Relaxed structures from a DFT study of gaseous SiPh(OMe); name: methoxo(phenyl)silicon

They can include metastable forms and fragments. An ion may have rearranged or come apart. Learned potentials proposed many of the starting structures.

The neutral form of SiPh(OMe) (7 C, 8 H, 1 O and 1 Si atoms, singlet), relaxed in ωB97X-D3(BJ):
17
pbc="F F F"
Si 0.498 -1.675 0.798
C 0.462 1.014 1.59
C 0.254 2.392 1.488
C -0.25 2.924 0.301
C -0.544 2.084 -0.78
C -0.335 0.711 -0.671
C 0.171 0.153 0.518
H 0.858 0.596 2.524
H 0.484 3.049 2.331
H -0.415 4.002 0.213
H -0.937 2.509 -1.708
H -0.564 0.051 -1.512
C 0.067 -3.617 -1.026
O 0.024 -2.241 -0.684
H 0.72 -3.756 -1.902
H -0.947 -3.962 -1.285
H 0.451 -4.234 -0.194

The cation of SiPh(OMe) (7 C, 8 H, 1 O and 1 Si atoms, charge +1, doublet), relaxed in ωB97X-D3(BJ):
17
pbc="F F F"
Si 0.555 0.176 -1.634
C 1.356 -1.36 0.541
C 1.265 -1.804 1.857
C 0.267 -1.291 2.693
C -0.648 -0.336 2.231
C -0.574 0.12 0.92
C 0.434 -0.399 0.078
H 2.133 -1.758 -0.118
H 1.97 -2.549 2.233
H 0.2 -1.642 3.726
H -1.42 0.053 2.899
H -1.284 0.865 0.551
C -0.866 2.026 -3.264
O -0.494 1.249 -2.103
H -0.2 1.797 -4.106
H -1.904 1.769 -3.513
H -0.791 3.085 -2.99

The anion of SiPh(OMe) (7 C, 8 H, 1 O and 1 Si atoms, charge -1, doublet), relaxed in ωB97X-D3(BJ):
17
pbc="F F F"
Si -0.145 1.424 -1.335
C 0.196 -0.87 0.46
C 0.083 -1.526 1.686
C -0.489 -0.885 2.795
C -0.946 0.436 2.644
C -0.83 1.086 1.419
C -0.257 0.463 0.278
H 0.644 -1.386 -0.395
H 0.446 -2.557 1.784
H -0.577 -1.401 3.757
H -1.397 0.957 3.497
H -1.193 2.118 1.325
C 0.899 0.44 -3.618
O 0.609 0.175 -2.279
H -0.012 0.673 -4.208
H 1.591 1.3 -3.737
H 1.38 -0.446 -4.074
